Relaxed surfaces of ZrCoAs (Pnma)

Miller indices refer to the conventional cell with roughly a = 6.5 Å, b = 3.9 Å, c = 7.2 Å. A slab's termination, or an adsorbate's site, needn't be the most stable one. Unless it was free, the lattice is the bulk crystal's, which may come from another functional.

A (010) slab (8 As, 8 Co and 8 Zr atoms), relaxed in RPBE:
24
Lattice="6.5684 0 0 0 7.3482 0 0 0 20.7998" pbc="T T F"
As 5.071 4.588 7.224
As 1.786 6.435 7.224
Zr 0.186 1.349 7.706
Zr 3.47 2.325 7.706
Co 0.872 4.141 7.722
Co 4.157 6.881 7.722
Co 2.179 0.545 9.241
Co 5.464 3.13 9.241
Zr 3.164 5.08 9.332
Zr 6.449 5.942 9.332
As 4.753 0.773 9.554
As 1.469 2.901 9.554
As 5.099 4.447 11.246
As 1.815 6.575 11.246
Zr 0.12 1.406 11.468
Zr 3.404 2.268 11.468
Co 1.105 4.219 11.559
Co 4.389 6.804 11.559
Co 2.412 0.467 13.078
Co 5.696 3.207 13.078
Zr 3.098 5.023 13.094
Zr 6.383 5.999 13.094
As 4.782 0.914 13.575
As 1.498 2.76 13.575

A (010) slab with CO added as an adsorbate (8 As, 1 C, 8 Co, 1 O and 8 Zr atoms), relaxed in RPBE with the first 12 atoms held:
26
Lattice="6.5684 0 0 0 7.3482 0 0 0 20.7998" pbc="T T F"
As 5.071 4.588 5.974
As 1.786 6.435 5.974
Zr 0.186 1.349 6.456
Zr 3.47 2.325 6.456
Co 0.872 4.141 6.472
Co 4.157 6.881 6.472
Co 2.179 0.545 7.991
Co 5.464 3.13 7.991
Zr 3.164 5.08 8.082
Zr 6.449 5.942 8.082
As 4.753 0.773 8.304
As 1.469 2.901 8.304
As 5.087 4.453 10.005
As 1.822 6.581 10
Zr 0.107 1.396 10.155
Zr 3.393 2.245 10.218
Co 1.083 4.232 10.305
Co 4.317 6.804 10.323
Co 5.701 3.188 11.812
Zr 3.124 4.97 11.858
Zr 6.399 5.994 11.881
Co 2.396 0.289 12.061
As 4.801 0.934 12.283
As 1.503 2.725 12.261
C 1.669 6.835 13.399
O 0.912 6.255 14.153

A (010) slab with CO added as an adsorbate (8 As, 1 C, 8 Co, 1 O and 8 Zr atoms), relaxed in RPBE with the first 12 atoms held:
26
Lattice="6.5684 0 0 0 7.3482 0 0 0 20.7998" pbc="T T F"
As 5.071 4.588 5.974
As 1.786 6.435 5.974
Zr 0.186 1.349 6.456
Zr 3.47 2.325 6.456
Co 0.872 4.141 6.472
Co 4.157 6.881 6.472
Co 2.179 0.545 7.991
Co 5.464 3.13 7.991
Zr 3.164 5.08 8.082
Zr 6.449 5.942 8.082
As 4.753 0.773 8.304
As 1.469 2.901 8.304
As 5.086 4.45 10.008
As 1.834 6.578 10.003
Zr 0.099 1.397 10.146
Zr 3.393 2.245 10.21
Co 1.092 4.238 10.314
Co 4.324 6.805 10.35
Co 5.705 3.204 11.822
Zr 6.401 6.018 11.845
Zr 3.126 4.954 11.932
Co 2.362 0.354 12.028
As 1.49 2.711 12.245
As 4.804 0.951 12.31
C 2.042 6.664 13.367
O 2.09 5.694 14.111
